Relaxed structures: Pna21 MgSiN2(010) on Pca21 ZrO2(110)

3 cells of MgSiN2(010) on 2 of ZrO2(110), with [100] along [001]; the film is strained by −2.0% and −3.3% in the plane and +2.7% along its normal. The learned potential PET-MAD placed the film on the substrate, for up to three pairs of terminations. DFT then relaxed up to 6 Å on each side of the interface, with the rest of the substrate held and the rest of the film rigid, and the same atoms of each slab alone.

The strained slab of Pna21 MgSiN2(010) alone (36 Mg, 72 N and 36 Si atoms), relaxed in r2SCAN+rVV10:
144
Lattice="5.0854 0 0 0 14.6202 0 0 0 32" pbc="T T F"
N 3.843 4.618 6.682
N 3.843 9.491 6.682
N 3.843 14.364 6.682
Mg 3.757 2.573 6.83
Mg 3.757 7.447 6.83
Mg 3.757 12.32 6.829
N 0.607 1.883 7.103
N 0.607 6.756 7.103
N 0.607 11.63 7.103
Si 0.223 0.263 7.189
Si 0.224 5.137 7.189
Si 0.223 10.01 7.189
N 1.073 4.309 8.386
N 1.073 9.182 8.386
N 1.073 14.056 8.386
Mg 2.955 0.103 8.508
Mg 2.955 4.977 8.508
Mg 2.955 9.85 8.508
Si 1.203 2.59 8.551
Si 1.203 7.463 8.551
Si 1.203 12.336 8.551
N 2.875 2.183 8.74
N 2.875 7.056 8.74
N 2.875 11.93 8.74
N 0.327 2.172 10.005
N 0.327 7.046 10.005
N 0.327 11.919 10.005
Mg 0.442 0.091 10.248
Si 3.736 2.609 10.193
Mg 0.442 4.965 10.248
Si 3.736 7.483 10.193
Mg 0.442 9.838 10.248
Si 3.736 12.356 10.193
N 3.594 4.325 10.399
N 3.594 9.198 10.399
N 3.594 14.071 10.399
N 3.155 1.886 11.653
N 3.155 6.76 11.653
N 3.155 11.633 11.653
Si 3.019 0.171 11.857
Mg 1.219 2.529 11.852
Si 3.019 5.044 11.857
Mg 1.219 7.402 11.852
Si 3.019 9.918 11.857
Mg 1.219 12.275 11.852
N 1.346 4.613 12.066
N 1.346 9.486 12.066
N 1.346 14.36 12.066
N 3.889 4.613 13.31
N 3.889 9.486 13.31
N 3.889 14.36 13.31
Si 0.476 0.169 13.513
Mg 3.756 2.53 13.527
Si 0.476 5.042 13.513
Mg 3.756 7.404 13.527
Si 0.476 9.916 13.513
Mg 3.756 12.277 13.527
N 0.613 1.882 13.718
N 0.613 6.755 13.718
N 0.613 11.629 13.718
N 1.062 4.321 14.966
N 1.062 9.195 14.966
N 1.062 14.068 14.966
Mg 2.997 0.096 15.163
Si 1.189 2.607 15.172
Mg 2.997 4.969 15.163
Si 1.189 7.48 15.172
Mg 2.997 9.843 15.163
Si 1.189 12.354 15.172
N 2.858 2.182 15.379
N 2.858 7.055 15.379
N 2.858 11.928 15.379
N 0.316 2.18 16.617
N 0.316 7.053 16.617
N 0.316 11.927 16.617
Mg 0.454 0.095 16.833
Si 3.732 2.607 16.823
Mg 0.454 4.969 16.833
Si 3.732 7.48 16.823
Mg 0.454 9.842 16.833
Si 3.732 12.353 16.823
N 3.605 4.321 17.028
N 3.605 9.195 17.028
N 3.605 14.068 17.028
N 3.155 1.883 18.278
N 3.155 6.756 18.278
N 3.155 11.629 18.278
Si 3.018 0.169 18.482
Mg 1.213 2.529 18.469
Si 3.018 5.042 18.482
Mg 1.213 7.403 18.469
Si 3.018 9.915 18.482
Mg 1.213 12.276 18.469
N 1.346 4.613 18.684
N 1.346 9.486 18.684
N 1.346 14.36 18.684
N 3.889 4.613 19.928
N 3.889 9.486 19.928
N 3.889 14.36 19.928
Si 0.476 0.169 20.131
Mg 3.756 2.53 20.145
Si 0.476 5.042 20.131
Mg 3.756 7.404 20.145
Si 0.476 9.916 20.131
Mg 3.756 12.277 20.145
N 0.61 1.882 20.339
N 0.61 6.756 20.339
N 0.61 11.629 20.339
N 1.051 4.322 21.587
N 1.051 9.195 21.587
N 1.051 14.068 21.587
Mg 2.985 0.091 21.738
Mg 2.985 4.965 21.738
Mg 2.985 9.838 21.738
Si 1.19 2.608 21.796
Si 1.19 7.482 21.796
Si 1.19 12.355 21.796
N 2.865 2.171 21.988
N 2.865 7.045 21.988
N 2.865 11.918 21.988
N 0.33 2.187 23.248
N 0.33 7.06 23.248
N 0.33 11.934 23.248
Si 3.746 2.588 23.434
Si 3.746 7.461 23.434
Si 3.746 12.335 23.434
Mg 0.411 0.103 23.476
Mg 0.411 4.976 23.476
Mg 0.411 9.849 23.476
N 3.618 4.305 23.601
N 3.618 9.179 23.601
N 3.618 14.052 23.601
Si 2.767 0.26 24.79
Si 2.767 5.133 24.79
Si 2.767 10.006 24.79
N 3.155 1.879 24.885
N 3.155 6.753 24.885
N 3.155 11.626 24.885
Mg 1.219 2.572 25.155
Mg 1.219 7.446 25.155
Mg 1.219 12.319 25.155
N 1.307 4.615 25.302
N 1.307 9.488 25.302
N 1.307 14.361 25.302
